Relaxed structures: R-3m RbLuS2(0001) on Pnnm Bi2O2S(021)

4 cells of RbLuS2(0001) on 1 of Bi2O2S(021), with [11-20] along [100]; the film is strained by +3.6% and −2.0% in the plane and −0.1% along its normal. The learned potential PET-MAD placed the film on the substrate, for up to three pairs of terminations. DFT then relaxed up to 6 Å on each side of the interface, with the rest of the substrate held and the rest of the film rigid, and the same atoms of each slab alone.

The interface (28 Bi, 12 Lu, 28 O, 12 Rb and 38 S atoms), relaxed in r2SCAN+rVV10:
118
Lattice="3.8705 0 0 0 14.1764 0 0 0 60.48" pbc="T T F"
Bi 0.029 5.684 7.383
O 2.134 4.414 7.792
S 2.166 7.659 8.021
O 1.696 11.389 8.096
Bi 3.377 10.323 8.802
Bi 1.692 13.442 8.994
O 0.183 5.292 9.493
O 3.646 12.47 9.613
S 0.045 1.785 9.696
Bi 2.152 3.995 9.893
Bi 0.267 7.282 10.589
S 2.084 9.873 11.167
O 1.724 13.399 11.187
O 2.166 6.297 11.263
Bi 3.584 12.418 11.957
Bi 1.506 1.493 12.163
O 3.647 0.263 12.848
S 0 3.799 12.854
O 0.223 7.334 12.859
Bi 2.25 6.272 13.542
Bi 0.315 9.451 13.778
O 1.712 1.284 14.472
O 2.159 8.389 14.461
S 1.935 11.925 14.466
Bi 3.556 0.222 15.155
Bi 1.621 3.4 15.39
O 3.647 2.339 16.074
S 0 5.874 16.079
O 0.223 9.41 16.085
Bi 2.25 8.348 16.768
Bi 0.315 11.526 17.003
O 1.712 3.359 17.697
O 2.159 10.465 17.686
S 1.935 14 17.692
Bi 3.556 2.298 18.381
Bi 1.621 5.476 18.616
O 3.647 4.414 19.299
S 0 7.95 19.305
O 0.223 11.485 19.31
Bi 2.25 10.424 19.993
Bi 0.315 13.602 20.229
S 1.935 1.899 20.917
O 1.712 5.435 20.923
O 2.159 12.54 20.912
Bi 3.556 4.373 21.606
Bi 1.621 7.552 21.842
O 3.647 6.49 22.525
S 0 10.025 22.53
O 0.223 13.561 22.536
Bi 2.25 12.499 23.219
Bi 0.315 1.501 23.454
O 2.172 0.461 24.112
S 1.862 4.106 24.072
O 1.752 7.441 24.14
Bi 3.523 6.2 24.802
Bi 1.718 9.454 24.969
S 0.056 12.08 25.687
O 0.264 1.581 25.752
O 3.705 8.537 25.785
Bi 2.255 0.643 26.462
Bi 0.348 3.761 27.346
O 1.762 9.514 27.3
S 1.986 6.046 27.405
O 2.196 2.521 27.666
Bi 1.433 11.717 27.866
Bi 3.688 8.594 27.968
O 3.713 10.676 28.774
S 0.267 0.079 28.924
O 0.33 3.409 29.481
Bi 2.043 1.992 29.958
Rb 2.482 5.536 30.682
Rb 2.538 12.155 30.98
S 2.424 2.873 32.746
S 0.531 6.457 32.975
S 0.547 13.52 32.995
S 2.469 9.943 33.063
Lu 0.517 4.106 34.293
Lu 2.47 0.521 34.362
Lu 2.466 7.649 34.385
Lu 0.538 11.124 34.449
S 0.527 1.787 35.731
S 2.452 5.216 35.75
S 2.472 12.401 35.843
S 0.532 8.791 35.874
Rb 2.466 2.965 38.157
Rb 0.531 6.509 38.157
Rb 2.466 10.053 38.157
Rb 0.531 13.597 38.157
S 2.465 0.595 40.523
S 0.53 4.139 40.523
S 2.465 7.683 40.523
S 0.53 11.227 40.523
Lu 0.531 1.783 41.956
Lu 2.466 5.327 41.956
Lu 0.531 8.871 41.956
Lu 2.466 12.415 41.956
S 2.466 2.972 43.388
S 0.531 6.516 43.388
S 2.466 10.06 43.388
S 0.531 13.605 43.388
Rb 2.466 0.602 45.751
Rb 0.531 4.146 45.751
Rb 2.466 7.691 45.751
Rb 0.531 11.235 45.751
S 0.529 1.844 48.058
S 2.464 5.362 48.056
S 0.529 8.932 48.058
S 2.464 12.451 48.056
Lu 2.462 3.01 49.527
Lu 0.527 6.597 49.481
Lu 2.462 10.098 49.527
Lu 0.527 13.685 49.481
S 2.465 0.682 50.931
S 0.529 4.235 50.948
S 2.465 7.77 50.931
S 0.529 11.323 50.948
Rb 2.466 5.485 52.998
Rb 2.466 12.573 52.998

The strained slab of R-3m RbLuS2(0001) alone (12 Lu, 12 Rb and 24 S atoms), relaxed in r2SCAN+rVV10:
48
Lattice="3.8705 0 0 0 14.1764 0 0 0 35.84" pbc="T T F"
Rb 2.481 5.189 6.906
Rb 2.481 12.272 6.906
S 2.481 2.901 8.93
S 0.545 6.437 8.916
S 2.481 9.988 8.931
S 0.546 13.525 8.914
Lu 2.481 0.583 10.321
Lu 2.481 7.67 10.324
Lu 0.546 4.072 10.377
Lu 0.546 11.16 10.378
S 0.545 1.739 11.775
S 2.481 5.311 11.779
S 0.545 8.828 11.776
S 2.481 12.4 11.779
Rb 2.481 2.994 14.124
Rb 0.545 6.538 14.124
Rb 2.481 10.083 14.124
Rb 0.545 13.627 14.124
S 2.479 0.624 16.49
S 0.544 4.168 16.49
S 2.479 7.712 16.49
S 0.544 11.256 16.49
Lu 0.545 1.812 17.924
Lu 2.481 5.356 17.924
Lu 0.545 8.9 17.924
Lu 2.481 12.444 17.924
S 2.481 3.002 19.356
S 0.545 6.546 19.356
S 2.481 10.09 19.356
S 0.545 13.634 19.356
Rb 2.481 0.632 21.718
Rb 0.545 4.176 21.718
Rb 2.481 7.72 21.718
Rb 0.545 11.264 21.718
S 0.543 1.873 24.025
S 2.478 5.392 24.023
S 0.543 8.961 24.025
S 2.478 12.48 24.023
Lu 0.541 6.626 25.449
Lu 0.541 13.715 25.449
Lu 2.477 3.039 25.495
Lu 2.477 10.127 25.495
S 2.479 0.711 26.898
S 0.543 4.264 26.916
S 2.479 7.799 26.898
S 0.543 11.352 26.916
Rb 2.48 5.514 28.965
Rb 2.48 12.603 28.965
